Relaxed surfaces of IrCuPt6Si4 (P-43m)

Miller indices refer to the conventional cell with roughly a = 5.7 Å. A slab's termination, or an adsorbate's site, needn't be the most stable one. Unless it was free, the lattice is the bulk crystal's, which may come from another functional.

A (111) slab (3 Cu, 3 Ir, 18 Pt and 12 Si atoms), relaxed in RPBE with the first 20 atoms held:
36
Lattice="8.1155 0 0 4.0577 7.0282 0 0 0 22.6028" pbc="T T F"
Ir 0 0 5.979
Pt 6.154 3.553 6.174
Pt 10.077 3.553 6.174
Pt 8.115 6.95 6.174
Si 8.115 2.259 6.615
Si 6.014 5.899 6.615
Si 10.217 5.899 6.615
Si 4.058 2.343 6.779
Pt 2.008 1.159 7.595
Pt 6.107 1.159 7.595
Pt 4.058 4.709 7.595
Cu 8.115 4.685 7.628
Ir 4.058 2.343 9.223
Pt 8.115 2.343 9.223
Pt 6.087 5.857 9.223
Pt 10.144 5.857 9.223
Si 2.066 1.193 10.036
Si 6.049 1.193 10.036
Si 4.058 4.643 10.036
Si 8.115 4.685 10.097
Cu 0 0 10.937
Pt 6.087 3.514 10.887
Pt 10.144 3.514 10.887
Pt 8.115 7.027 10.887
Pt 2.043 1.18 12.531
Pt 6.072 1.18 12.531
Pt 4.058 4.669 12.531
Ir 8.115 4.685 12.51
Si 6.166 3.56 13.378
Si 10.065 3.56 13.378
Si 8.115 6.937 13.378
Si 0 0 13.478
Cu 4.058 2.343 13.736
Pt 8.115 2.326 14.028
Pt 6.072 5.865 14.028
Pt 10.159 5.865 14.028

A (111) slab with C added as an adsorbate (1 C, 3 Cu, 3 Ir, 18 Pt and 12 Si atoms), relaxed in RPBE with the first 20 atoms held:
37
Lattice="8.1155 0 0 4.0577 7.0282 0 0 0 22.6028" pbc="T T F"
Pt 8.115 2.323 6.082
Pt 6.069 5.867 6.082
Pt 10.162 5.867 6.082
Cu 4.058 2.343 6.372
Si 0 0 6.651
Si 6.166 3.56 6.731
Si 10.065 3.56 6.731
Si 8.115 6.937 6.731
Pt 2.043 1.179 7.579
Pt 6.073 1.179 7.579
Pt 4.058 4.669 7.579
Ir 8.115 4.685 7.596
Cu 0 0 9.223
Pt 4.058 0 9.223
Pt 2.029 3.514 9.223
Pt 6.087 3.514 9.223
Si 8.115 4.685 10.006
Si 2.066 1.193 10.067
Si 6.049 1.193 10.067
Si 4.058 4.643 10.067
Ir 4.058 2.343 10.895
Pt 8.115 2.332 10.879
Pt 6.077 5.862 10.878
Pt 10.154 5.862 10.878
Pt 1.995 1.152 12.53
Pt 6.121 1.152 12.53
Pt 4.058 4.725 12.53
Cu 8.115 4.686 12.47
Si 4.058 2.343 13.328
Si 8.115 2.334 13.42
Si 6.08 5.861 13.418
Si 10.151 5.861 13.418
Pt 6.141 3.546 13.931
Pt 10.09 3.546 13.931
Pt 8.115 6.966 13.932
Ir 4.058 7.027 14.155
C 4.058 7.027 15.866

A (111) slab with C added as an adsorbate (1 C, 3 Cu, 3 Ir, 18 Pt and 12 Si atoms), relaxed in RPBE with the first 20 atoms held:
37
Lattice="8.1155 0 0 4.0577 7.0282 0 0 0 22.6028" pbc="T T F"
Pt 8.115 2.323 6.082
Pt 6.069 5.867 6.082
Pt 10.162 5.867 6.082
Cu 4.058 2.343 6.372
Si 0 0 6.651
Si 6.166 3.56 6.731
Si 10.065 3.56 6.731
Si 8.115 6.937 6.731
Pt 2.043 1.179 7.579
Pt 6.073 1.179 7.579
Pt 4.058 4.669 7.579
Ir 8.115 4.685 7.596
Cu 0 0 9.223
Pt 4.058 0 9.223
Pt 2.029 3.514 9.223
Pt 6.087 3.514 9.223
Si 8.115 4.685 10.006
Si 2.066 1.193 10.067
Si 6.049 1.193 10.067
Si 4.058 4.643 10.067
Pt 8.116 2.338 10.808
Pt 10.161 5.861 10.835
Ir 4.08 2.367 10.886
Pt 6.045 5.823 10.893
Pt 6.168 1.062 12.516
Pt 2.071 1.186 12.451
Cu 8.286 4.746 12.492
Pt 3.874 4.81 12.665
Si 8.105 2.404 13.218
Si 4.111 2.352 13.294
Si 6.03 5.939 13.426
Pt 6.146 3.606 13.766
Pt 8.172 6.945 13.906
Si 10.289 5.876 14.095
Ir 0.164 0.248 14.259
Pt 1.999 3.354 14.268
C 9.037 1.771 15.081

A (111) slab with O added as an adsorbate (3 Cu, 3 Ir, 1 O, 18 Pt and 12 Si atoms), relaxed in RPBE with the first 20 atoms held:
37
Lattice="8.1155 0 0 4.0577 7.0282 0 0 0 22.6028" pbc="T T F"
Pt 8.115 2.323 6.082
Pt 6.069 5.867 6.082
Pt 10.162 5.867 6.082
Cu 4.058 2.343 6.372
Si 0 0 6.651
Si 6.166 3.56 6.731
Si 10.065 3.56 6.731
Si 8.115 6.937 6.731
Pt 2.043 1.179 7.579
Pt 6.073 1.179 7.579
Pt 4.058 4.669 7.579
Ir 8.115 4.685 7.596
Cu 0 0 9.223
Pt 4.058 0 9.223
Pt 2.029 3.514 9.223
Pt 6.087 3.514 9.223
Si 8.115 4.685 10.006
Si 2.066 1.193 10.067
Si 6.049 1.193 10.067
Si 4.058 4.643 10.067
Pt 8.115 2.325 10.81
Ir 4.058 2.332 10.888
Pt 6.091 5.865 10.867
Pt 10.14 5.865 10.867
Cu 8.116 4.609 12.445
Pt 1.906 1.172 12.5
Pt 6.209 1.172 12.5
Pt 4.058 4.708 12.499
Si 4.058 2.3 13.309
Si 6.004 5.897 13.418
Si 10.226 5.897 13.418
Pt 8.115 6.933 13.828
Pt 6.174 3.532 13.887
Pt 10.057 3.532 13.887
Ir 4.058 6.935 14.215
Si 8.115 2.361 14.513
O 8.115 1.261 15.744

A (111) slab with O added as an adsorbate (3 Cu, 3 Ir, 1 O, 18 Pt and 12 Si atoms), relaxed in RPBE with the first 20 atoms held:
37
Lattice="8.1155 0 0 4.0577 7.0282 0 0 0 22.6028" pbc="T T F"
Ir 0 0 5.979
Pt 6.154 3.553 6.174
Pt 10.077 3.553 6.174
Pt 8.115 6.95 6.174
Si 8.115 2.259 6.615
Si 6.014 5.899 6.615
Si 10.217 5.899 6.615
Si 4.058 2.343 6.779
Pt 2.008 1.159 7.595
Pt 6.107 1.159 7.595
Pt 4.058 4.709 7.595
Cu 8.115 4.685 7.628
Ir 4.058 2.343 9.223
Pt 8.115 2.343 9.223
Pt 6.087 5.857 9.223
Pt 10.144 5.857 9.223
Si 2.066 1.193 10.036
Si 6.049 1.193 10.036
Si 4.058 4.643 10.036
Si 8.115 4.685 10.097
Pt 4.058 0.005 10.872
Pt 6.089 3.512 10.856
Pt 10.142 3.512 10.856
Cu 4.058 7.02 10.954
Pt 1.978 1.206 12.515
Pt 6.138 1.206 12.515
Pt 4.058 4.642 12.48
Ir 8.115 4.682 12.501
Si 6.163 3.555 13.337
Si 10.068 3.555 13.337
Si 8.115 6.953 13.338
Cu 4.058 2.321 13.705
Pt 5.994 5.903 13.928
Pt 10.237 5.903 13.928
Pt 8.115 2.501 14.197
Si 8.115 0.016 14.617
O 8.115 1.084 15.833

A (111) slab with O added as an adsorbate (3 Cu, 3 Ir, 1 O, 18 Pt and 12 Si atoms), relaxed in RPBE with the first 20 atoms held:
37
Lattice="8.1155 0 0 4.0577 7.0282 0 0 0 22.6028" pbc="T T F"
Ir 0 0 5.979
Pt 6.154 3.553 6.174
Pt 10.077 3.553 6.174
Pt 8.115 6.95 6.174
Si 8.115 2.259 6.615
Si 6.014 5.899 6.615
Si 10.217 5.899 6.615
Si 4.058 2.343 6.779
Pt 2.008 1.159 7.595
Pt 6.107 1.159 7.595
Pt 4.058 4.709 7.595
Cu 8.115 4.685 7.628
Ir 4.058 2.343 9.223
Pt 8.115 2.343 9.223
Pt 6.087 5.857 9.223
Pt 10.144 5.857 9.223
Si 2.066 1.193 10.036
Si 6.049 1.193 10.036
Si 4.058 4.643 10.036
Si 8.115 4.685 10.097
Cu 0 0.001 10.941
Pt 4.058 0.011 10.878
Pt 6.094 3.503 10.868
Pt 10.137 3.503 10.868
Pt 4.058 4.694 12.5
Ir 8.115 4.7 12.49
Pt 2.011 1.125 12.559
Pt 6.104 1.125 12.559
Si 6.138 3.53 13.336
Si 10.093 3.53 13.336
Si 8.115 6.93 13.382
Si 8.115 0.025 13.661
Cu 4.058 2.328 13.721
Pt 8.115 2.418 14.051
Pt 6.154 5.764 14.119
Pt 10.077 5.764 14.119
O 4.058 6.527 15.22

A (111) slab (3 Cu, 3 Ir, 18 Pt and 12 Si atoms), relaxed in RPBE with the first 20 atoms held:
36
Lattice="8.1155 0 0 4.0577 7.0282 0 0 0 22.6028" pbc="T T F"
Pt 8.115 2.323 6.082
Pt 6.069 5.867 6.082
Pt 10.162 5.867 6.082
Cu 4.058 2.343 6.372
Si 0 0 6.651
Si 6.166 3.56 6.731
Si 10.065 3.56 6.731
Si 8.115 6.937 6.731
Pt 2.043 1.179 7.579
Pt 6.073 1.179 7.579
Pt 4.058 4.669 7.579
Ir 8.115 4.685 7.596
Cu 0 0 9.223
Pt 4.058 0 9.223
Pt 2.029 3.514 9.223
Pt 6.087 3.514 9.223
Si 8.115 4.685 10.006
Si 2.066 1.193 10.067
Si 6.049 1.193 10.067
Si 4.058 4.643 10.067
Ir 4.058 2.343 10.877
Pt 8.115 2.341 10.884
Pt 6.085 5.858 10.884
Pt 10.146 5.858 10.884
Pt 2.01 1.161 12.508
Pt 6.105 1.161 12.508
Pt 4.058 4.707 12.508
Cu 8.116 4.686 12.476
Si 4.058 2.343 13.327
Si 8.115 2.261 13.481
Si 6.015 5.898 13.48
Si 10.216 5.899 13.48
Pt 6.153 3.553 13.929
Pt 10.077 3.553 13.929
Pt 8.115 6.951 13.929
Ir 0 0 14.12
